Relaxed structures from a DFT study of Mn on B's site at the coherent twin boundary on (111) in BAs (F-43m)

They can include metastable forms and reference structures, such as a clean host or a free molecule. Learned potentials proposed many of the starting structures, and made any amorphous part.

A guest at one site (As144B143Mn, charge -1, net moment 5 μB), relaxed in r2SCAN:
288
Lattice="10.1496 -5.8599 0 0 11.7198 0 0 0 33.1905" pbc="T T T"
As 8.433 -2.916 2
As 0 0 2.049
As 3.383 0 2.049
As 6.763 0.004 2.043
As 10.147 -0.005 2.043
As 1.691 2.93 2.049
As 5.099 2.944 2
As 8.463 2.931 2.043
As 3.385 5.855 2.043
As 6.769 5.864 2.043
As 1.691 8.762 2
As 5.069 8.791 2.043
B 6.76 -3.902 2.731
B 10.103 -3.879 2.689
B 5.074 -0.976 2.736
B 8.451 -0.973 2.731
B 3.43 1.98 2.689
B 6.773 1.958 2.731
B 1.692 4.882 2.736
B 5.082 4.886 2.731
B 8.459 4.884 2.736
B 0.001 7.805 2.731
B 3.382 7.805 2.731
B 1.692 10.689 2.689
As 9.954 -3.794 4.727
As 3.578 2.066 4.727
As 1.692 10.518 4.727
As 5.067 -0.972 4.812
As 8.43 -0.945 4.813
As 10.136 1.914 4.813
As 6.807 1.962 4.813
As 1.692 4.874 4.812
As 5.103 4.914 4.813
As 8.466 4.888 4.812
As 3.396 7.774 4.813
As 6.725 7.822 4.813
B 6.756 -1.947 5.499
B 10.104 -1.907 5.492
Mn 1.692 0.977 5.478
B 5.138 0.994 5.492
B 8.458 0.977 5.497
B 10.133 3.844 5.492
B 6.777 3.913 5.499
B 3.429 3.953 5.492
B 1.692 6.825 5.499
B 5.075 6.837 5.497
B 8.395 6.854 5.492
B 3.4 9.704 5.492
As 8.462 -4.879 7.577
As 3.378 -1.951 7.577
As 6.761 -1.95 7.576
As 10.149 -1.959 7.577
As 5.07 0.98 7.577
As 8.458 0.977 7.574
As 3.384 3.901 7.577
As 6.771 3.91 7.576
As 1.691 6.831 7.576
As 5.075 6.837 7.574
As 0.005 9.769 7.577
As 1.692 0.977 7.785
B 8.454 -2.928 8.272
B 3.398 -0.008 8.331
B 6.763 0.005 8.269
B 10.147 -0.005 8.269
B 1.692 2.947 8.331
B 5.078 2.932 8.272
B 8.464 2.93 8.269
B 3.386 5.855 8.269
B 6.77 5.865 8.269
B 10.135 5.852 8.331
B 1.692 8.786 8.272
B 5.069 8.79 8.269
As 8.46 -2.931 10.37
As 3.405 -0.012 10.407
As 6.769 0 10.367
As 5.073 2.929 10.37
As 8.457 2.928 10.367
As 1.692 2.955 10.407
As 10.128 5.848 10.407
As -0.001 5.862 10.367
As 3.384 5.862 10.367
As 6.765 5.86 10.367
As 1.692 8.792 10.37
As 5.076 8.788 10.367
B 6.768 -1.954 11.064
B 10.143 -1.945 11.083
B 1.692 0.977 11.075
B 5.085 0.978 11.083
B 8.458 0.977 11.064
B 3.389 3.915 11.083
B 6.765 3.906 11.064
B 10.145 3.897 11.083
B 1.692 6.838 11.064
B 5.075 6.836 11.065
B 8.448 6.838 11.083
B 3.387 9.757 11.083
As 8.452 -4.88 13.143
As 6.766 -1.953 13.134
As 10.144 -1.95 13.143
As 1.692 0.976 13.139
As 5.081 0.98 13.143
As 8.458 0.976 13.134
As 3.389 3.91 13.143
As 6.767 3.907 13.134
As 1.692 6.835 13.134
As 5.075 6.836 13.134
As 0 9.759 13.143
As 3.384 9.759 13.143
B 6.763 -3.905 13.83
B 10.148 -3.906 13.828
B 5.075 -0.977 13.827
B 8.454 -0.975 13.83
B 3.385 1.954 13.828
B 6.77 1.955 13.83
B 1.692 4.884 13.827
B 5.078 4.885 13.83
B 8.457 4.883 13.827
B 0 7.809 13.83
B 3.383 7.809 13.83
B 1.692 10.741 13.828
As 6.764 -3.906 15.898
As 1.692 -0.978 15.896
As 5.075 -0.977 15.896
As 8.456 -0.976 15.898
As -0.001 1.953 15.896
As 3.384 1.953 15.896
As 6.769 1.954 15.898
As 1.692 4.883 15.896
As 5.077 4.884 15.898
As 8.458 4.883 15.896
As 0 7.81 15.898
As 3.383 7.81 15.898
B 5.073 -2.93 16.588
B 8.457 -2.93 16.586
B 0 -0.001 16.586
B 3.383 -0.001 16.586
B 6.766 0.001 16.588
B 1.691 2.93 16.586
B 5.076 2.93 16.586
B 8.459 2.93 16.588
B -0.001 5.858 16.588
B 3.384 5.858 16.588
B 6.767 5.86 16.588
B 1.691 8.788 16.586
As 5.074 -2.93 18.656
As 8.458 -2.93 18.655
As 0 -0.001 18.654
As 3.383 -0.001 18.654
As 6.766 0 18.656
As 1.692 2.93 18.654
As 5.075 2.93 18.655
As 8.459 2.93 18.656
As 0 5.859 18.656
As 3.383 5.859 18.656
As 6.767 5.86 18.656
As 1.692 8.789 18.655
B 8.458 -4.884 19.345
B 3.383 -1.954 19.345
B 6.766 -1.954 19.345
B 1.691 0.976 19.344
B 5.074 0.976 19.345
B 8.458 0.976 19.345
B 0 3.906 19.345
B 3.383 3.906 19.345
B 6.767 3.906 19.345
B 1.691 6.836 19.345
B 5.075 6.836 19.345
B 0 9.766 19.345
As 8.458 -4.884 21.413
As 3.383 -1.954 21.413
As 6.766 -1.954 21.413
As 1.692 0.976 21.413
As 5.075 0.976 21.413
As 8.458 0.976 21.413
As 0 3.906 21.413
As 3.383 3.906 21.413
As 6.766 3.906 21.413
As 1.692 6.836 21.413
As 5.075 6.836 21.413
As 0 9.766 21.413
B 6.766 -3.907 22.102
B 1.691 -0.977 22.102
B 5.074 -0.977 22.102
B 8.458 -0.977 22.102
B 0 1.953 22.102
B 3.383 1.953 22.102
B 6.766 1.953 22.102
B 1.691 4.882 22.102
B 5.075 4.882 22.102
B 8.458 4.883 22.102
B 0 7.813 22.102
B 3.383 7.813 22.102
As 6.767 -3.907 24.169
As 1.692 -0.977 24.169
As 5.075 -0.977 24.169
As 8.458 -0.977 24.169
As 0 1.953 24.169
As 3.383 1.953 24.169
As 6.766 1.953 24.169
As 1.692 4.882 24.169
As 5.075 4.883 24.169
As 8.458 4.883 24.169
As 0 7.813 24.169
As 3.383 7.813 24.169
B 5.075 -2.931 24.859
B 8.458 -2.931 24.86
B 0 0 24.859
B 3.382 0 24.859
B 6.766 -0.001 24.859
B 1.691 2.929 24.859
B 5.074 2.929 24.86
B 8.458 2.929 24.859
B 0 5.859 24.859
B 3.383 5.859 24.859
B 6.766 5.859 24.859
B 1.691 8.789 24.86
As 5.074 -2.93 26.95
As 0.001 0 26.949
As 3.382 0 26.949
As 6.766 0 26.95
As 1.691 2.928 26.949
As 8.458 2.929 26.95
As 0 5.859 26.95
As 3.383 5.859 26.95
As 6.766 5.86 26.95
As 8.458 -2.931 26.951
As 5.074 2.929 26.951
As 1.691 8.789 26.951
B 6.766 -3.907 27.644
B 1.692 -0.977 27.645
B 5.073 -0.976 27.641
B 8.458 -0.977 27.644
B 0 1.952 27.645
B 3.383 1.953 27.645
B 6.767 1.953 27.644
B 1.692 4.88 27.641
B 5.075 4.883 27.644
B 8.46 4.884 27.64
B 0 7.812 27.644
B 3.383 7.812 27.644
As 6.765 -3.906 29.71
As 1.691 -0.977 29.712
As 5.071 -0.975 29.704
As 8.456 -0.977 29.71
As 0 1.953 29.712
As 3.382 1.953 29.712
As 6.767 1.954 29.71
As 1.691 4.879 29.704
As 5.076 4.883 29.71
As 8.461 4.885 29.704
As 0 7.811 29.71
As 3.383 7.811 29.71
B 8.458 -4.884 30.398
B 3.383 -1.954 30.398
B 6.759 -1.949 30.39
B 1.692 0.976 30.405
B 5.075 0.976 30.398
B 8.458 0.976 30.401
B 0 3.906 30.398
B 3.383 3.906 30.398
B 6.774 3.911 30.39
B 1.691 6.828 30.39
B 5.075 6.836 30.401
B 0 9.766 30.398
As 8.457 -4.881 32.468
As 10.146 -1.954 32.468
As 6.754 -1.947 32.455
As 1.691 0.976 32.478
As 5.075 0.979 32.468
As 8.458 0.976 32.472
As 3.386 3.906 32.468
As 6.778 3.913 32.455
As 1.691 6.823 32.455
As 5.075 6.836 32.472
As 0.002 9.764 32.468
As 3.381 9.764 32.468
B 8.438 -2.918 33.132
B 5.095 2.942 33.132
B 1.692 8.766 33.132
B 5.071 -2.929 33.159
B 3.385 -0.001 33.166
B 6.764 0.002 33.159
B 1.692 2.932 33.166
B 8.461 2.931 33.159
B -0.001 5.856 33.159
B 3.384 5.856 33.159
B 6.769 5.862 33.159
B 10.148 5.859 33.166

A guest at one site (As144B143Mn, charge -1, net moment 5 μB), relaxed in r2SCAN:
288
Lattice="10.1496 -5.8599 0 0 11.7198 0 0 0 33.1905" pbc="T T T"
As 5.074 -2.93 2.046
As 8.459 -2.93 2.046
As 0 0 2.048
As 3.383 0 2.049
As 6.766 0 2.048
As 1.692 2.929 2.049
As 5.074 2.929 2.049
As 8.457 2.929 2.046
As 0 5.859 2.046
As 3.383 5.86 2.048
As 6.766 5.859 2.046
As 1.692 8.79 2.046
B 6.767 -3.907 2.73
B 1.692 -0.977 2.737
B 5.075 -0.977 2.737
B 8.459 -0.977 2.735
B 0 1.953 2.737
B 3.383 1.953 2.739
B 6.766 1.953 2.737
B 1.692 4.883 2.737
B 5.075 4.883 2.737
B 8.457 4.883 2.735
B 0 7.813 2.73
B 3.383 7.814 2.735
As 6.766 -3.907 4.795
As 1.691 -0.977 4.807
As 5.075 -0.977 4.807
As 8.459 -0.978 4.804
As 0 1.953 4.807
As 3.383 1.953 4.809
As 6.766 1.953 4.807
As 1.692 4.883 4.807
As 5.075 4.883 4.807
As 8.457 4.882 4.804
As 0 7.813 4.795
As 3.383 7.814 4.804
B 3.383 -1.953 5.496
B 6.768 -1.958 5.488
B 1.692 0.976 5.499
B 5.075 0.976 5.499
B 8.463 0.978 5.488
B 0 3.906 5.496
B 3.383 3.906 5.499
B 6.766 3.906 5.496
B 10.149 3.902 5.488
B 1.689 6.839 5.488
B 5.078 6.839 5.488
B 8.454 6.837 5.488
As 3.383 -1.952 7.565
As 6.771 -1.96 7.554
As 1.688 0.974 7.568
As 5.079 0.974 7.568
As 8.465 0.975 7.554
As 0.001 3.905 7.565
As 3.383 3.911 7.568
As 6.765 3.905 7.565
As 10.145 3.9 7.554
As 1.689 6.843 7.554
As 5.078 6.843 7.554
As 8.45 6.835 7.554
B 6.785 -0.011 8.23
B 10.131 5.849 8.23
B 3.383 5.881 8.23
B 5.077 -2.927 8.253
B 8.46 -2.934 8.253
B 3.383 -0.002 8.261
B 1.69 2.931 8.261
B 5.077 2.931 8.261
B 8.456 2.925 8.253
B 0.005 5.86 8.253
B 6.762 5.86 8.253
B 1.689 8.793 8.253
As 5.079 -2.925 10.349
As 8.46 -2.936 10.349
As 6.791 -0.015 10.309
As 8.456 2.924 10.349
As 10.125 5.845 10.309
As 0.006 5.861 10.349
As 3.383 5.888 10.309
As 6.76 5.861 10.349
As 1.688 8.794 10.349
As 3.383 0 10.356
As 1.692 2.929 10.356
As 5.074 2.929 10.356
B 3.383 -1.953 11.045
B 6.774 -1.957 11.043
B 1.646 0.95 11.004
B 5.12 0.95 11.004
B 8.465 0.971 11.043
B 0 3.906 11.045
B 6.766 3.906 11.045
B 10.142 3.903 11.043
B 3.383 3.958 11.004
B 1.692 6.845 11.043
B 5.074 6.845 11.043
B 8.451 6.831 11.043
As 1.505 0.869 13.04
As 5.261 0.869 13.04
As 3.383 4.121 13.04
As 6.794 -1.984 13.122
As 3.383 -1.944 13.118
As 8.499 0.968 13.121
As 0.008 3.902 13.118
As 6.758 3.902 13.118
As 10.122 3.876 13.122
As 8.418 6.828 13.122
As 1.679 6.875 13.122
As 5.088 6.875 13.121
B 6.766 -3.907 13.807
B 10.089 -3.924 13.798
B 5.12 -1.021 13.798
B 8.469 -0.983 13.806
B 6.827 1.936 13.798
Mn 3.383 1.953 13.831
B 1.676 4.944 13.798
B 5.09 4.944 13.798
B 8.447 4.877 13.806
B 0 7.813 13.807
B 3.383 7.825 13.806
B 1.646 10.699 13.798
As 6.766 -3.907 15.886
As 1.691 -0.973 15.884
As 5.076 -0.973 15.884
As 8.463 -0.98 15.884
As 0.003 1.95 15.884
As 6.763 1.95 15.884
As 1.696 4.882 15.884
As 5.071 4.882 15.884
As 8.453 4.88 15.884
As 0 7.813 15.886
As 3.383 7.819 15.884
As 3.383 1.953 16.139
B 5.076 -2.925 16.579
B 8.461 -2.933 16.579
B 3.383 -0.026 16.645
B 6.769 -0.002 16.577
B 1.669 2.943 16.645
B 5.097 2.943 16.645
B 8.454 2.926 16.579
B 0.004 5.858 16.579
B 3.383 5.863 16.577
B 6.761 5.858 16.579
B 10.146 5.858 16.577
B 1.69 8.794 16.579
As 8.457 -2.928 18.657
As -0.001 0 18.652
As 3.383 -0.033 18.694
As 6.767 0 18.652
As 10.147 0 18.657
As 1.663 2.946 18.694
As 5.103 2.946 18.694
As 8.459 2.932 18.657
As 3.383 5.86 18.652
As 6.769 5.86 18.657
As 1.693 8.788 18.657
As 5.073 8.788 18.657
B 8.458 -4.882 19.346
B 6.765 -1.954 19.346
B 8.457 0.978 19.346
B 1.69 6.835 19.346
B 5.076 6.835 19.346
B 0.001 9.766 19.346
B 10.133 -1.944 19.378
B 1.688 0.975 19.354
B 5.078 0.975 19.354
B 3.383 3.91 19.354
B 6.783 3.916 19.378
B 3.383 9.747 19.378
As 8.459 -4.883 21.419
As 6.765 -1.953 21.419
As 10.139 -1.947 21.435
As 1.689 0.975 21.422
As 5.077 0.975 21.422
As 8.457 0.977 21.419
As 3.383 3.909 21.422
As 6.777 3.913 21.435
As 1.691 6.835 21.419
As 5.075 6.835 21.419
As 0.001 9.767 21.419
As 3.383 9.754 21.435
B 6.766 -3.907 22.109
B 10.147 -3.905 22.114
B 5.074 -0.979 22.114
B 8.451 -0.973 22.12
B 3.383 1.953 22.109
B 6.768 1.954 22.114
B 1.689 4.884 22.114
B 5.077 4.884 22.114
B 8.465 4.887 22.12
B 0 7.813 22.109
B 3.383 7.805 22.12
B 1.691 10.741 22.114
As 6.766 -3.907 24.178
As 1.691 -0.977 24.181
As 5.075 -0.977 24.181
As 8.454 -0.974 24.184
As -0.001 1.953 24.181
As 3.383 1.953 24.178
As 6.767 1.953 24.181
As 1.691 4.884 24.181
As 5.075 4.884 24.181
As 8.462 4.886 24.184
As 0 7.813 24.178
As 3.383 7.808 24.184
B 8.457 -2.929 24.872
B 0.002 0.001 24.876
B 3.383 0 24.87
B 6.764 0.001 24.876
B 10.148 0 24.872
B 1.691 2.93 24.87
B 5.075 2.93 24.87
B 8.459 2.93 24.872
B 3.383 5.858 24.876
B 6.767 5.86 24.872
B 1.692 8.788 24.872
B 5.075 8.788 24.872
As 5.075 -2.93 26.962
As 8.458 -2.93 26.962
As 0.001 0 26.964
As 3.383 0 26.961
As 6.765 0 26.964
As 1.691 2.93 26.961
As 5.075 2.93 26.961
As 8.458 2.93 26.962
As 0 5.86 26.962
As 3.383 5.859 26.964
As 6.766 5.86 26.962
As 1.691 8.789 26.962
B 6.766 -3.907 27.658
B 1.692 -0.977 27.658
B 5.074 -0.977 27.658
B 8.458 -0.977 27.658
B 0 1.954 27.658
B 3.383 1.953 27.657
B 6.766 1.954 27.658
B 1.691 4.883 27.658
B 5.075 4.883 27.658
B 8.458 4.883 27.658
B 0 7.813 27.658
B 3.383 7.813 27.658
As 6.766 -3.907 29.723
As 1.692 -0.977 29.723
As 5.074 -0.977 29.723
As 8.458 -0.977 29.722
As 0 1.953 29.723
As 3.383 1.953 29.722
As 6.766 1.953 29.723
As 1.691 4.883 29.723
As 5.075 4.883 29.723
As 8.458 4.883 29.722
As 0 7.813 29.723
As 3.383 7.813 29.722
B 8.458 -4.884 30.411
B 3.383 -1.953 30.412
B 6.767 -1.953 30.411
B 1.692 0.976 30.412
B 5.075 0.976 30.412
B 8.458 0.976 30.411
B 0 3.906 30.412
B 3.383 3.906 30.412
B 6.766 3.906 30.412
B 1.692 6.836 30.411
B 5.075 6.836 30.411
B 0 9.766 30.411
As 8.458 -4.884 32.48
As 3.383 -1.953 32.479
As 6.766 -1.953 32.48
As 1.692 0.976 32.48
As 5.075 0.976 32.48
As 8.458 0.976 32.48
As 0 3.906 32.479
As 3.383 3.906 32.48
As 6.766 3.906 32.479
As 1.692 6.836 32.48
As 5.075 6.836 32.48
As 0 9.766 32.48
B 5.075 -2.93 33.168
B 8.459 -2.93 33.168
B 0 0 33.17
B 3.383 0 33.17
B 6.766 0 33.17
B 1.692 2.93 33.17
B 5.075 2.93 33.17
B 8.457 2.93 33.168
B 0 5.859 33.168
B 3.383 5.86 33.17
B 6.766 5.859 33.168
B 1.692 8.79 33.168

A guest at one site (As144B143Mn, charge -1, net moment 5 μB), relaxed in r2SCAN:
288
Lattice="10.1496 -5.8599 0 0 11.7198 0 0 0 33.1905" pbc="T T T"
As 5.071 -2.927 2.051
As 8.458 -2.934 2.052
As 3.38 0.003 2.052
As 6.767 0 2.053
As 1.693 2.926 2.052
As 5.08 2.933 2.051
As 8.463 2.932 2.052
As 0 5.855 2.051
As 3.384 5.86 2.053
As 6.77 5.863 2.052
As 1.688 8.792 2.052
As 0 0 2.302
B 6.764 -3.904 2.744
B 5.072 -0.973 2.746
B 8.458 -0.981 2.746
B 3.387 1.956 2.744
B 6.772 1.955 2.746
B 1.693 4.879 2.746
B 5.079 4.887 2.746
B 0.001 7.81 2.744
B 3.379 7.815 2.746
B 1.714 -0.989 2.812
B 0.001 1.979 2.812
B 8.437 4.871 2.812
As 6.766 -3.906 4.819
As 5.076 -0.978 4.823
As 8.46 -0.974 4.823
As 3.384 1.954 4.819
As 6.765 1.954 4.823
As 1.691 4.885 4.823
As 5.074 4.882 4.823
As 0 7.813 4.819
As 3.386 7.814 4.823
As 1.72 -0.992 4.861
As 0 1.986 4.861
As 8.431 4.868 4.861
B 8.456 -4.881 5.521
B 3.4 -1.962 5.543
B 6.768 -1.952 5.513
B 1.695 0.979 5.521
B 5.075 0.976 5.513
B 8.458 0.978 5.513
B 0.001 3.926 5.543
B 3.382 3.907 5.513
B 6.75 3.898 5.543
B 1.693 6.838 5.513
B 5.076 6.836 5.513
B 0.001 9.764 5.521
As 8.456 -4.881 7.588
As 3.394 -1.959 7.6
As 6.768 -1.953 7.584
As 1.694 0.978 7.588
As 5.074 0.976 7.584
As 8.458 0.978 7.584
As 0 3.92 7.6
As 3.382 3.907 7.584
As 6.756 3.901 7.6
As 1.692 6.838 7.584
As 5.076 6.836 7.584
As 0 9.764 7.588
B 5.082 -2.933 8.287
B 8.459 -2.927 8.28
B 0 0.001 8.276
B 3.386 -0.001 8.28
B 6.767 0.001 8.276
B 1.692 2.933 8.28
B 5.069 2.927 8.287
B 8.456 2.929 8.28
B 0 5.868 8.287
B 3.384 5.86 8.276
B 6.765 5.859 8.28
B 1.695 8.789 8.28
As 5.079 -2.932 10.374
As 8.458 -2.928 10.371
As 0 0.001 10.368
As 3.385 0 10.371
As 6.767 0.001 10.369
As 1.692 2.931 10.371
As 5.072 2.928 10.374
As 8.458 2.93 10.371
As 0 5.865 10.374
As 3.384 5.86 10.369
As 6.766 5.86 10.371
As 1.693 8.79 10.371
B 8.458 -4.883 11.065
B 3.385 -1.954 11.066
B 6.768 -1.952 11.068
B 1.692 0.977 11.065
B 5.075 0.976 11.068
B 8.457 0.978 11.068
B 0 3.909 11.066
B 3.382 3.908 11.068
B 6.765 3.906 11.066
B 1.693 6.838 11.068
B 5.075 6.836 11.068
B 0 9.767 11.065
As 8.459 -4.883 13.13
As 3.384 -1.953 13.131
As 6.767 -1.952 13.132
As 1.692 0.977 13.13
As 5.075 0.976 13.132
As 8.458 0.977 13.132
As 0 3.908 13.131
As 3.383 3.908 13.132
As 6.767 3.907 13.131
As 1.693 6.837 13.132
As 5.075 6.836 13.132
As 0 9.767 13.13
B 6.767 -3.906 13.82
B 1.692 -0.976 13.82
B 5.075 -0.977 13.821
B 8.459 -0.976 13.821
B 0 1.954 13.82
B 3.383 1.954 13.82
B 6.766 1.954 13.821
B 1.692 4.884 13.821
B 5.075 4.883 13.821
B 8.458 4.884 13.82
B 0 7.814 13.82
B 3.384 7.814 13.821
As 6.767 -3.906 15.889
As 1.692 -0.976 15.888
As 5.075 -0.976 15.889
As 8.459 -0.976 15.889
As 0 1.954 15.888
As 3.384 1.954 15.889
As 6.767 1.954 15.889
As 1.692 4.884 15.889
As 5.075 4.884 15.889
As 8.459 4.884 15.888
As 0 7.814 15.889
As 3.384 7.814 15.889
B 5.075 -2.93 16.578
B 8.458 -2.93 16.578
B 0 0 16.578
B 3.383 0 16.578
B 6.767 0 16.578
B 1.692 2.93 16.578
B 5.075 2.93 16.578
B 8.458 2.93 16.578
B 0 5.86 16.578
B 3.383 5.86 16.578
B 6.767 5.86 16.578
B 1.692 8.79 16.578
As 5.075 -2.929 18.646
As 8.458 -2.93 18.647
As 0 0 18.647
As 3.383 0.001 18.647
As 6.767 0 18.646
As 1.692 2.93 18.647
As 5.076 2.931 18.646
As 8.459 2.93 18.647
As 0 5.86 18.646
As 3.384 5.86 18.646
As 6.767 5.86 18.647
As 1.692 8.79 18.647
B 8.458 -4.883 19.336
B 3.383 -1.953 19.336
B 6.766 -1.953 19.335
B 1.692 0.977 19.336
B 5.075 0.977 19.335
B 8.459 0.977 19.335
B 0 3.906 19.336
B 3.384 3.907 19.335
B 6.767 3.907 19.336
B 1.691 6.837 19.335
B 5.075 6.837 19.335
B 0 9.767 19.336
As 8.458 -4.883 21.405
As 3.383 -1.953 21.405
As 6.766 -1.953 21.403
As 1.692 0.977 21.405
As 5.075 0.978 21.403
As 8.459 0.976 21.403
As 0 3.906 21.405
As 3.384 3.907 21.403
As 6.767 3.907 21.405
As 1.692 6.836 21.403
As 5.075 6.838 21.403
As 0 9.767 21.405
B 6.766 -3.906 22.093
B 1.691 -0.976 22.095
B 5.075 -0.975 22.091
B 8.457 -0.977 22.091
B 0 1.953 22.095
B 3.384 1.954 22.093
B 6.768 1.953 22.091
B 1.693 4.883 22.091
B 5.075 4.885 22.091
B 8.459 4.884 22.095
B 0 7.813 22.093
B 3.382 7.813 22.091
As 6.765 -3.905 24.161
As 1.691 -0.976 24.163
As 5.075 -0.974 24.158
As 8.457 -0.978 24.158
As 0 1.953 24.163
As 3.386 1.955 24.161
As 6.769 1.953 24.158
As 1.694 4.882 24.158
As 5.076 4.886 24.158
As 8.459 4.884 24.163
As 0 7.811 24.161
As 3.381 7.813 24.158
B 5.069 -2.926 24.843
B 5.081 2.934 24.843
B 0 5.853 24.843
B 8.458 -2.93 24.851
B 0 0 24.857
B 3.384 0 24.851
B 6.767 0 24.851
B 1.692 2.93 24.851
B 8.458 2.93 24.851
B 3.384 5.86 24.851
B 6.766 5.86 24.851
B 1.692 8.79 24.851
As 5.064 -2.923 26.929
As 8.455 -2.931 26.942
As 3.385 0.004 26.942
As 6.767 0 26.944
As 1.696 2.929 26.942
As 5.087 2.937 26.929
As 8.461 2.927 26.942
As 0 5.847 26.93
As 3.384 5.86 26.944
As 6.766 5.864 26.942
As 1.69 8.787 26.942
As 0 0 26.952
B 6.747 -3.895 27.614
B 1.694 -0.977 27.644
B 5.073 -0.974 27.637
B 8.458 -0.98 27.637
B 0.001 1.956 27.644
B 3.404 1.965 27.614
B 6.77 1.954 27.637
B 1.693 4.88 27.637
B 5.078 4.886 27.637
B 8.457 4.882 27.644
B 0.001 7.79 27.614
B 3.38 7.814 27.637
As 6.743 -3.893 29.669
As 1.692 -0.976 29.715
As 5.072 -0.972 29.709
As 8.456 -0.981 29.709
As 0 1.953 29.715
As 3.407 1.967 29.669
As 6.772 1.954 29.708
As 1.694 4.879 29.709
As 5.078 4.888 29.708
As 8.459 4.884 29.715
As 0 7.786 29.669
As 3.378 7.814 29.708
B 8.414 -4.857 30.356
B 3.383 -1.953 30.401
B 6.76 -1.95 30.397
B 1.737 1.003 30.356
B 5.082 0.982 30.397
B 8.459 0.969 30.397
B 0.001 3.906 30.401
B 3.391 3.91 30.397
B 6.768 3.907 30.401
B 1.691 6.829 30.397
B 5.069 6.841 30.397
B 0.001 9.715 30.356
As 8.271 -4.775 32.395
As 1.879 1.085 32.395
As 0 9.551 32.395
As 3.376 -1.948 32.476
As 6.74 -1.922 32.479
As 8.445 0.938 32.479
As 5.115 0.985 32.479
As 0 3.898 32.476
As 3.411 3.938 32.479
As 6.775 3.912 32.476
As 1.705 6.798 32.479
As 5.035 6.845 32.479
B 5.065 -2.924 33.163
B 8.414 -2.885 33.156
Mn 0 0 33.184
B 3.444 0.017 33.156
B 6.767 0 33.165
B 5.086 2.936 33.163
B 8.443 2.869 33.156
B 1.737 2.974 33.156
B 0 5.848 33.163
B 3.384 5.86 33.165
B 6.706 5.877 33.156
B 1.708 8.729 33.156
